Relaxed crystal structures

Ba2SrTi2O7 (I4mm), relaxed in r2SCAN+rVV10:
{"group": "I4mm", "cell": {"a": 3.962, "c": 20.904}, "sites": [["Ba", "2a", 0, 0, 0], ["Ba", "2a", 0, 0, 0.1869], ["Sr", "2a", 0, 0, 0.819], ["Ti", "2a", 0, 0, 0.4026], ["Ti", "2a", 0, 0, 0.5974], ["O", "2a", 0, 0, 0.4992], ["O", "2a", 0, 0, 0.3106], ["O", "2a", 0, 0, 0.6907], ["O", "4b", 0, 0.5, 0.0956], ["O", "4b", 0, 0.5, 0.9018]]}
